Relaxed structures: amorphous Sb30Ge15Te55

A learned potential made each cell by melting and quenching, and DFT then relaxed it at 0 K.

A cell of the glass, with its volume free (15 Ge, 30 Sb and 55 Te atoms), relaxed in r2SCAN+rVV10:
100
Lattice="14.9679 0 0 0 14.9679 0 0 0 14.9679" pbc="T T T"
Ge 0.639 9.49 0.449
Te 11.076 2.945 0.529
Te 0.619 2.12 0.566
Te 8.947 6.642 0.589
Sb 13.553 13.061 0.632
Te 7.247 10.037 0.921
Te 8.688 14.534 0.913
Sb 11.092 11.575 1.021
Sb 4.85 1.431 1.207
Te 2.515 4.657 1.21
Ge 8.556 2.311 1.347
Sb 5.013 11.65 1.381
Te 4.557 6.667 1.529
Ge 6.835 4.852 1.846
Te 13.612 5.311 1.809
Te 12.668 9.287 1.757
Sb 2.286 0.293 2.058
Te 12.808 0.26 2.339
Sb 6.41 14.258 2.596
Te 1.484 8.238 2.898
Ge 0.897 5.603 3.243
Sb 9.91 7.352 3.269
Te 0.875 11.956 3.268
Sb 10.685 13.44 3.275
Te 5.061 3.028 3.572
Sb 11.577 4.981 3.812
Te 4.81 10.188 3.757
Te 9.331 2.271 3.938
Te 7.339 6.471 4.052
Sb 14.21 9.613 4.211
Ge 6.969 1.331 4.368
Te 8.064 12.484 4.653
Te 1.331 2.001 4.814
Ge 2.902 11.58 4.917
Sb 14.191 14.116 4.88
Te 3.964 13.999 5.096
Te 13.252 6.784 5.287
Te 12.234 12.089 5.373
Te 9.761 8.897 6.105
Te 12.392 1.189 6.337
Sb 14.315 3.291 6.311
Sb 2.224 6.609 6.329
Te 5.766 4.942 6.48
Ge 6.801 10.9 6.473
Sb 9.231 14.198 6.815
Ge 2.411 0.563 6.914
Te 10.243 4.73 6.87
Te 4.323 8.356 6.935
Te 6.913 0.865 6.956
Te 0.384 8.5 7.072
Sb 2.793 10.72 7.485
Te 0.567 13.49 7.47
Sb 5.014 12.637 7.642
Sb 11.563 7.167 7.658
Sb 7.764 8.308 8.014
Sb 7.87 5.389 8.326
Te 8.749 11.738 8.329
Te 4.132 3.508 8.369
Ge 13.637 0.163 8.627
Te 0.535 2.579 8.871
Sb 1.68 5.365 9.128
Te 13.088 9.973 9.13
Te 11.854 13.278 9.42
Te 13.698 5.865 9.549
Te 9.832 0.281 9.781
Ge 12.944 3.306 9.764
Te 3.439 14.715 10.067
Te 9.522 7.612 10.177
Te 5.237 11.062 10.256
Te 7.267 2.449 10.37
Te 5.511 6.713 10.378
Sb 7.406 13.264 10.403
Te 1.959 8.317 10.492
Sb 10.729 10.12 10.729
Ge 5.093 4.049 10.955
Te 0.997 12.352 11.133
Sb 14.103 8.429 11.513
Sb 14.669 0.132 11.686
Te 2.101 4.437 11.903
Ge 3.68 12.723 11.912
Te 9.746 4.508 11.982
Sb 3.858 1.517 12.237
Te 13.58 3.01 12.416
Te 8.764 12.061 12.581
Ge 2.404 6.907 12.667
Sb 10.948 1.981 12.805
Sb 6.849 7.335 12.787
Te 14.399 10.915 12.928
Sb 6.547 10.341 13.089
Sb 7.545 2.11 13.156
Te 11.459 8.774 13.193
Te 12.48 14.081 13.193
Te 5.761 14.698 13.423
Ge 1.585 0.673 13.539
Te 5.681 4.091 13.829
Ge 4.418 7.614 14.009
Sb 11.2 5.734 14.1
Te 0.222 7.117 14.119
Te 3.308 9.983 14.332
Te 2.169 13.456 14.83

A cell of the glass, with its volume free (15 Ge, 30 Sb and 55 Te atoms), relaxed in r2SCAN+rVV10:
100
Lattice="14.8947 0 0 0 14.8947 0 0 0 14.8947" pbc="T T T"
Sb 13.449 7.189 0.008
Te 0.515 10.712 0.446
Te 3.885 13.224 0.648
Te 0.339 14.705 0.678
Te 7.014 10.589 0.943
Ge 2.32 5.743 1.228
Te 1.637 3.08 1.277
Te 10.628 8.6 1.335
Te 10.991 0.697 1.524
Te 3.036 9.334 1.471
Sb 5.152 5.833 1.563
Te 8.64 4.821 1.942
Te 12.88 4.926 1.906
Sb 6.725 13.157 2.101
Sb 3.951 1.721 2.432
Sb 1.249 12.644 2.477
Ge 10.691 6.295 2.672
Te 0.927 7.242 2.938
Te 5.066 8.117 3.178
Te 13.304 12.695 3.356
Sb 13.02 0.648 3.469
Te 9.203 12.421 3.559
Te 7.39 1.292 3.661
Te 4.807 4.096 3.809
Te 12.789 9.039 4.043
Te 8.364 8.473 4.278
Te 2.321 0.323 4.397
Te 5.193 11.73 4.402
Sb 14.032 5.86 4.72
Sb 8.341 3.767 4.788
Te 1.92 10.293 4.914
Te 0.646 3.446 4.981
Te 11.105 3.367 4.962
Ge 9.012 14.627 5
Sb 10.868 7.324 5.196
Sb 2.918 5.847 5.698
Ge 7.626 11.336 5.681
Ge 4.093 13.757 5.766
Sb 11.368 0.617 5.948
Ge 13.781 12.763 6.055
Sb 14.326 10.009 6.345
Sb 7.166 6.877 6.359
Te 11.214 12.321 6.549
Sb 4.567 8.115 6.625
Ge 5.691 0.595 6.735
Ge 2.669 11.924 6.861
Te 0.525 7.041 7.021
Te 7.739 13.764 7.163
Te 3.79 3.666 7.338
Sb 14.21 2.744 7.451
Te 8.241 2.696 7.797
Te 0.86 0.422 8.066
Te 12.07 5.292 8.083
Sb 9.171 7.878 8.249
Te 4.715 11.063 8.357
Sb 6.213 4.8 8.568
Te 12.36 9.046 8.603
Te 0.745 11.739 8.735
Te 8.655 10.548 8.997
Te 4.513 0.379 9.165
Te 4.066 6.939 9.274
Ge 1.779 9.181 9.264
Te 0.823 4.032 9.534
Te 11.997 1.198 9.597
Sb 11.327 11.726 9.623
Sb 10.156 3.764 9.69
Ge 14.371 8.176 10.08
Sb 13.535 5.578 10.5
Te 8.435 6.172 10.456
Sb 3.493 12.599 10.452
Sb 14.738 1.136 10.736
Sb 6.884 1.096 10.766
Te 5.358 3.563 11.032
Te 9.306 13.594 11.006
Sb 5.262 8.778 11.102
Te 13.964 13.354 11.716
Te 2.674 9.838 11.773
Te 5.924 12.361 11.874
Ge 10.953 0.525 12.013
Ge 11.459 10.527 12.189
Te 2.59 0.756 12.327
Te 9.096 9.212 12.283
Te 13.765 9.231 12.501
Te 9.241 2.531 12.568
Ge 6.862 4.968 12.862
Sb 5.606 0.05 13.241
Te 11.408 5.957 13.17
Te 5.059 7.012 13.313
Te 13.562 2.509 13.51
Sb 2.928 3.28 13.538
Sb 8.601 12.062 13.599
Sb 1.442 13.01 13.59
Te 1.035 6.166 13.786
Ge 12.645 14.732 13.932
Sb 9.088 7.205 14.321
Ge 4.583 10.806 14.507
Te 11.31 11.816 14.518
Te 5.599 2.963 14.624
Te 8.082 14.694 14.813
Sb 11.161 3.294 14.857

A cell of the glass, with its volume free (15 Ge, 30 Sb and 55 Te atoms), relaxed in r2SCAN+rVV10:
100
Lattice="14.8955 0 0 0 14.8955 0 0 0 14.8955" pbc="T T T"
Te 14.386 8.982 0.093
Sb 12.312 0.098 0.519
Te 5.778 6.611 0.474
Te 4.361 0.035 0.612
Sb 1.502 6.966 0.564
Te 6.625 11.303 1.011
Sb 11.908 4.466 1.126
Te 10.516 11.087 1.359
Sb 5.154 2.642 1.594
Te 9.085 4.962 1.612
Sb 13.209 11.571 2.07
Sb 8.232 14.405 2.072
Te 3.399 9.125 2.3
Ge 1.722 11.333 2.388
Te 11.932 7.504 2.481
Te 10.722 0.708 2.801
Te 2.563 2.867 2.868
Te 0.184 14.517 3.064
Te 5.455 5.895 3.174
Te 0.532 6.138 3.331
Te 7.885 8.404 3.56
Sb 5.567 10.972 3.63
Te 7.108 1.709 3.657
Te 13.803 2.831 3.654
Ge 9.481 10.523 3.675
Ge 13.131 9.486 3.774
Te 3.492 12.927 3.836
Ge 9.859 6.465 3.889
Ge 3.08 5.069 4.444
Sb 12.827 13.425 4.379
Te 8.056 12.649 4.495
Ge 0.247 8.316 4.823
Ge 0.924 1.532 4.917
Te 10.248 3.31 5.26
Ge 5.196 0.833 5.51
Sb 12.68 4.732 5.539
Te 2.762 8.756 5.539
Te 11.309 10.252 5.539
Te 14.72 11.845 5.875
Te 4.966 3.426 6.281
Sb 7.954 4.935 6.417
Sb 8.044 8.87 6.667
Sb 2.838 11.659 6.672
Sb 10.566 0.824 6.816
Te 13.461 0.796 6.775
Te 1.261 4.308 7.07
Te 14 7.823 7.136
Te 7.222 0.419 7.344
Te 10.01 6.871 7.272
Te 5.652 11.466 7.307
Te 6.001 7.1 7.464
Te 2.945 14.525 7.798
Sb 13.596 3.454 8.052
Te 11.146 12.552 8.198
Sb 1.616 7.85 8.423
Sb 7.531 3.029 8.62
Sb 13.949 11.726 8.633
Sb 3.077 2.79 8.671
Ge 5.34 13.702 8.947
Te 10.271 2.31 9.204
Te 1.9 10.482 9.36
Sb 14.857 14.458 9.433
Te 8.232 10.157 9.453
Sb 5.562 9.287 9.967
Te 4.164 5.16 10.136
Te 12.674 5.44 10.218
Sb 8.054 5.986 10.427
Ge 0.011 6.767 10.513
Sb 9.941 8.149 10.491
Ge 10.991 13.183 10.7
Te 8.441 14.059 10.735
Te 0.913 2.489 10.86
Te 13.272 9.688 10.999
Te 5.209 1.122 11.231
Te 12.701 0.218 11.257
Te 1.826 13.648 11.549
Te 4.928 11.598 11.611
Sb 1.675 5.084 11.837
Sb 6.352 7.515 12.211
Sb 5.686 3.761 12.26
Te 9.608 4.673 12.398
Ge 9.651 1.191 12.547
Te 11.553 11.348 12.529
Sb 13.308 7.171 12.69
Te 2.626 8.09 12.716
Ge 2.569 1.355 12.856
Ge 0.913 10.223 12.942
Sb 7.286 12.497 12.901
Te 8.631 8.948 13.012
Ge 6.092 14.894 13.531
Sb 0.153 13.486 13.805
Te 11.875 2.494 13.966
Te 3.526 3.84 14.076
Te 10.068 13.824 14.077
Te 14.713 4.932 14.247
Te 7.691 1.881 14.389
Sb 10.464 6.484 14.436
Sb 4.847 9.253 14.714
Te 0.676 1.152 14.799
Te 2.469 11.964 14.769

A cell of the glass, with its volume free (15 Ge, 30 Sb and 55 Te atoms), relaxed in r2SCAN+rVV10:
100
Lattice="14.9561 0 0 0 14.9561 0 0 0 14.9561" pbc="T T T"
Te 6.867 12.194 0.024
Ge 11.123 0.312 0.232
Ge 2.854 9.562 0.303
Te 4.374 1.637 0.383
Te 7.752 5.604 0.388
Te 0.279 14.173 0.725
Sb 13.268 5.694 0.917
Te 9.972 9.205 1.394
Te 9.665 2.158 1.489
Te 1.533 7.604 1.503
Ge 1.861 1.608 1.55
Te 3.421 11.783 1.588
Te 10.915 12.987 1.634
Sb 4.905 4.378 1.731
Te 13.913 10.084 2.193
Sb 7.726 13.444 2.366
Te 13.881 2.272 2.72
Te 11.39 5.668 3.045
Sb 8.04 6.73 2.953
Ge 5.062 10.046 3.103
Ge 11.455 3.043 3.221
Te 5.161 6.938 3.399
Te 4.977 14.476 3.454
Sb 6.857 1.935 3.734
Te 2.816 3.534 3.7
Te 7.53 11.002 3.776
Sb 1.539 10.942 3.899
Sb 0.321 4.868 4.153
Sb 1.065 13.787 4.359
Sb 13.003 8.849 4.526
Te 13.222 13.403 4.52
Te 8.372 4.57 4.71
Te 11.08 10.761 5.344
Te 8.458 14.748 5.313
Te 3.982 10.91 5.449
Ge 6.087 13.021 5.507
Ge 4.32 5.673 5.61
Te 1.932 6.958 5.568
Te 11.008 2.313 5.69
Ge 13.299 0.903 5.881
Sb 9.151 8.784 6.046
Sb 5.839 3.157 6.092
Te 0.12 9.843 6.227
Sb 3.382 1.68 6.562
Te 14.877 3.553 6.731
Sb 12.172 5.306 7.21
Te 1.254 13.46 7.191
Te 5.52 7.487 7.312
Ge 7.164 0.973 7.369
Sb 13.639 12.238 7.404
Te 7.721 10.646 7.65
Te 4.91 14.491 7.747
Ge 10.028 13.374 7.819
Sb 3.179 9.006 8.099
Te 10.274 7.407 8.21
Te 12.36 14.855 8.228
Sb 1.259 5.607 8.327
Te 13.844 7.218 8.501
Te 7.551 4.393 8.729
Te 3.498 3.177 8.932
Te 11.543 3.556 9.434
Te 4.457 11.172 9.382
Te 8.685 0.172 9.475
Ge 14.553 2.042 9.762
Sb 5.133 5.872 9.768
Te 0.221 11.136 9.908
Sb 9.119 9.827 10.008
Te 11.02 12.004 9.991
Ge 6.594 13.354 10.081
Te 1.728 0.375 10.266
Te 2.823 7.674 10.64
Sb 6.437 2.377 10.792
Sb 9.413 5.079 10.753
Te 0.614 4.246 11.013
Te 6.966 7.593 11.205
Sb 13.022 9.757 11.26
Sb 13.123 5.597 11.582
Te 12.953 0.941 11.737
Sb 4.923 9.571 11.75
Sb 0.001 13.633 11.651
Te 7.539 11.415 11.78
Te 5.524 14.735 12.181
Te 4.811 4.154 12.416
Te 8.693 2.989 12.502
Te 10.593 7.77 12.678
Te 14.634 7.798 12.805
Ge 3.016 2.105 12.964
Te 1.718 10.589 13.145
Te 9.749 14.386 13.054
Te 12.908 11.458 13.566
Sb 2.158 13.343 13.815
Sb 11.796 4.234 13.897
Ge 8.39 8.187 14.285
Sb 9.995 11.633 14.26
Ge 7.29 14.81 14.262
Sb 13.44 1.818 14.447
Te 1.171 3.441 14.561
Sb 3.212 5.95 14.81
Te 5.056 8.216 14.761
Sb 12.424 8.409 14.927

A cell of the glass, with its volume free (15 Ge, 30 Sb and 55 Te atoms), relaxed in r2SCAN+rVV10:
100
Lattice="15.014 0 0 0 15.014 0 0 0 15.014" pbc="T T T"
Sb 13.989 6.739 0.078
Te 2.793 0.359 0.218
Sb 0.851 11.771 0.23
Ge 7.03 7.892 0.318
Sb 3.354 8.164 0.766
Sb 8.825 0.34 0.984
Te 1.272 5.487 1.094
Te 9.076 6.525 1.132
Te 13.036 1.776 1.376
Sb 3.753 2.798 1.386
Te 11.525 10.203 1.474
Sb 13.276 13.985 1.585
Te 5.665 9.392 1.951
Te 6.108 1.549 2.302
Te 7.965 12.326 2.287
Te 12.291 5.797 2.496
Te 0.392 10.51 2.745
Te 4.452 12.734 3.107
Ge 10.343 11.709 3.162
Sb 7.649 4.731 3.275
Sb 14.638 4.161 3.377
Te 4.387 6.193 3.425
Ge 9.546 8.432 3.393
Ge 2.039 7.962 3.483
Te 0.488 14.475 3.526
Te 9.8 2.988 3.706
Te 11.385 14.073 3.7
Te 2.277 2.413 3.882
Sb 12.24 8.199 4.034
Sb 4.94 0.19 4.572
Sb 6.918 11.258 4.733
Sb 2.099 11.984 4.675
Te 0.469 6.252 5.123
Te 7.71 0.177 5.223
Te 8.458 6.599 5.293
Sb 5.798 8.04 5.347
Sb 3.396 4.567 5.519
Te 9.77 10.531 5.453
Te 5.951 3.262 5.613
Te 13.308 2.581 5.684
Te 2.949 9.352 5.685
Ge 11.123 4.184 5.753
Sb 13.748 14.351 5.756
Te 14.09 11.376 6.479
Sb 12.772 6.678 6.656
Sb 7.118 13.114 6.98
Te 4.257 13.242 7.167
Te 10.335 13.64 7.301
Ge 0.517 4.101 7.611
Te 4.693 6.645 7.603
Te 9.701 2.791 7.694
Sb 6.815 4.744 7.848
Te 7.235 9.718 7.829
Te 0.957 14.703 7.788
Sb 14.812 8.49 7.88
Te 2.901 2.643 8.222
Te 10.344 7.15 8.417
Sb 11.813 0.614 8.63
Ge 11.397 11.438 8.621
Ge 14.95 12.508 8.698
Sb 4.747 10.817 8.927
Te 1.373 6.349 9.05
Te 13.969 3.041 9.682
Te 6.256 1.123 9.863
Sb 5.104 3.698 9.942
Sb 7.327 7.643 9.893
Te 13.039 8.99 10.04
Ge 10.11 3.736 10.174
Te 12.903 13.16 10.204
Sb 11.932 5.887 10.378
Te 1.603 11.277 10.377
Sb 1.293 1.576 10.484
Sb 6.506 12.613 10.483
Te 9.736 11.342 10.889
Te 10.172 1.113 10.997
Sb 4.215 14.536 10.973
Ge 14.922 5.328 11.188
Te 4.97 8.758 11.308
Te 7.904 4.669 11.359
Ge 9.178 8.876 11.506
Ge 14.868 9.725 11.747
Te 2.019 3.851 12.206
Ge 6.082 10.872 12.49
Ge 7.84 2.175 12.68
Te 10.816 7.147 12.654
Te 0.985 7.587 12.774
Te 14.473 0.335 12.86
Ge 4.832 0.374 13.477
Te 5.381 2.908 13.593
Te 13.11 4.423 13.623
Sb 11.767 1.459 13.675
Sb 2.717 10.127 13.733
Te 8.2 9.87 13.815
Te 13.606 10.831 13.785
Te 7.307 14.345 13.79
Te 5.144 6.46 14.306
Te 4.676 12.052 14.336
Sb 0.346 2.594 14.364
Te 10.846 13.864 14.459
Te 9.338 2.93 14.87

A cell of the glass, with its volume free (15 Ge, 30 Sb and 55 Te atoms), relaxed in r2SCAN+rVV10:
100
Lattice="15.0273 0 0 0 15.0273 0 0 0 15.0273" pbc="T T T"
Te 7.921 0.479 0.017
Te 0.384 6.639 0.16
Sb 5.952 6.455 0.431
Te 3.413 9.031 0.623
Sb 1.68 11.829 0.646
Te 11.567 5.168 0.933
Te 11.81 9.054 1.028
Te 9.028 12.185 1
Te 14.962 14.099 1.155
Ge 14.578 8.846 1.433
Te 11.537 0.186 1.855
Ge 1.99 0.519 1.97
Te 3.923 4.239 2.111
Ge 9.14 4.35 2.059
Sb 8.442 9.546 2.093
Ge 9.24 1.54 2.233
Te 14.7 3.337 2.195
Te 5.924 10.907 2.347
Sb 5.624 0.551 2.718
Te 3.615 13.598 2.944
Te 7.333 6.518 2.971
Ge 11.482 6.802 3.218
Ge 9.845 12.968 3.507
Te 14.215 6.94 3.62
Sb 1.983 2.647 3.759
Sb 6.116 3.782 3.86
Te 12.629 10.903 3.944
Te 1.492 10.688 4.136
Te 8.036 14.962 4.146
Sb 13.216 2.203 4.297
Te 10.575 4.297 4.388
Ge 13.995 13.348 4.697
Te 2.802 6.923 4.9
Te 4.594 1.573 5.205
Te 5.25 8.913 5.205
Te 8.667 11.155 5.165
Sb 14.331 9.152 5.421
Te 0.495 0.737 5.456
Ge 1.611 4.686 5.62
Te 11.5 14.303 5.711
Ge 3.453 10.739 5.905
Te 14.019 4.332 6.142
Sb 8.885 6.48 6.213
Te 11.308 8.244 6.228
Sb 4.959 12.993 6.384
Te 6.184 4.999 6.466
Sb 11.166 11.311 6.592
Te 0.001 12.413 7.044
Ge 4.199 7.278 7.163
Te 2.483 3.928 7.925
Te 12.165 0.738 8.017
Te 8.102 1.016 8.035
Sb 0.007 2.406 8.119
Sb 10.161 4.646 8.076
Te 2.484 9.616 8.105
Te 6.441 11.367 8.124
Sb 5.779 2.595 8.154
Sb 12.389 6.507 8.237
Te 3.449 14.551 8.177
Te 7.841 8.039 8.476
Te 13.418 9.972 9.185
Te 10.049 12.605 9.227
Sb 14.293 14.096 9.216
Ge 4.335 10.823 9.544
Te 13.509 4.125 10.037
Te 1.188 6.853 10.101
Sb 8.837 6.087 10.2
Ge 3.483 13.002 10.277
Te 6.537 4.347 10.365
Sb 4.058 6.683 10.388
Sb 11.53 8.26 10.406
Sb 12.514 12.223 10.615
Sb 8.5 0.531 10.821
Ge 8.579 10.831 10.807
Te 1.867 2.124 11.05
Ge 12.591 1.8 11.173
Te 1.202 12.639 11.333
Sb 5.774 1.454 11.506
Te 10.084 2.857 11.52
Te 4.903 9.222 11.525
Sb 0.722 4.679 11.904
Ge 5.09 13.863 11.976
Te 13.274 7.223 12.406
Te 7.392 12.68 12.471
Te 10.52 10.343 12.751
Te 11.182 14.245 12.893
Te 3.588 5.684 13.01
Sb 0.543 0.587 13.183
Sb 1.881 8.243 13.368
Te 13.545 2.641 13.655
Te 14.925 10.604 13.933
Te 7.703 4.708 13.951
Sb 10.927 7.256 14.035
Sb 6.04 2.469 14.257
Sb 10.868 1.582 14.382
Te 4.007 13.354 14.369
Te 7.722 8.531 14.475
Sb 5.432 10.752 14.502
Te 2.561 1.83 14.748
Sb 11.647 12.114 14.838
